Relaxed structures: Ba3ZnO4

In Ba3ZnO4, a fraction x of the Zn atoms was replaced by Mg. Every composition used one cell of 16 atoms with 2 of these sites, and the atoms and the lattice relaxed.

Ba3ZnO4 (R-3c), relaxed in r2SCAN+D4 (our DFT code):
{"group": "R-3c", "cell": {"a": 7.887, "c": 16.47}, "sites": [["Ba", "18e", 0, 0.4119, 0.25], ["O", "6b", 0, 0, 0], ["O", "18e", 0, 0.2378, 0.75], ["Zn", "6a", 0, 0, 0.25]]}

Ba3ZnO4 (R-3c), relaxed in LDA (SIESTA):
{"group": "R-3c", "cell": {"a": 7.76, "c": 16.099}, "sites": [["Ba", "18e", 0, 0.4099, 0.25], ["O", "6b", 0, 0, 0], ["O", "18e", 0, 0.2405, 0.75], ["Zn", "6a", 0, 0, 0.25]]}

Ba6MgZnO8 (R32), relaxed in PBEsol (our DFT code):
{"group": "R32", "cell": {"a": 7.872, "c": 16.277}, "sites": [["Ba", "9d", 0, 0.4163, 0], ["Ba", "9e", 0, 0.5896, 0.5], ["Mg", "3a", 0, 0, 0], ["O", "6c", 0, 0, 0.2478], ["O", "9d", 0, 0.7602, 0], ["O", "9e", 0, 0.2386, 0.5], ["Zn", "3b", 0, 0, 0.5]]}

Ba6MgZnO8 (R32), relaxed in r2SCAN+D4 (our DFT code):
{"group": "R32", "cell": {"a": 7.93, "c": 16.401}, "sites": [["Ba", "9d", 0, 0.4162, 0], ["Ba", "9e", 0, 0.5894, 0.5], ["Mg", "3a", 0, 0, 0], ["O", "6c", 0, 0, 0.248], ["O", "9d", 0, 0.7629, 0], ["O", "9e", 0, 0.2368, 0.5], ["Zn", "3b", 0, 0, 0.5]]}

Ba6MgZnO8 (R32), relaxed in LDA (SIESTA):
{"group": "R32", "cell": {"a": 7.81, "c": 16.039}, "sites": [["Ba", "9d", 0, 0.414, 0], ["Ba", "9e", 0, 0.5915, 0.5], ["Mg", "3a", 0, 0, 0], ["O", "6c", 0, 0, 0.248], ["O", "9d", 0, 0.7589, 0], ["O", "9e", 0, 0.2394, 0.5], ["Zn", "3b", 0, 0, 0.5]]}

Ba3MgO4 (R-3c), relaxed in PBEsol (our DFT code):
{"group": "R-3c", "cell": {"a": 7.919, "c": 16.193}, "sites": [["Ba", "18e", 0, 0.4153, 0.25], ["Mg", "6a", 0, 0, 0.25], ["O", "6b", 0, 0, 0], ["O", "18e", 0, 0.2388, 0.75]]}

Ba3MgO4 (R-3c), relaxed in r2SCAN+D4 (our DFT code):
{"group": "R-3c", "cell": {"a": 7.973, "c": 16.334}, "sites": [["Ba", "18e", 0, 0.4151, 0.25], ["Mg", "6a", 0, 0, 0.25], ["O", "6b", 0, 0, 0], ["O", "18e", 0, 0.2361, 0.75]]}

Ba3MgO4 (R-3c), relaxed in LDA (SIESTA):
{"group": "R-3c", "cell": {"a": 7.858, "c": 15.985}, "sites": [["Ba", "18e", 0, 0.4129, 0.25], ["Mg", "6a", 0, 0, 0.25], ["O", "6b", 0, 0, 0], ["O", "18e", 0, 0.2402, 0.75]]}
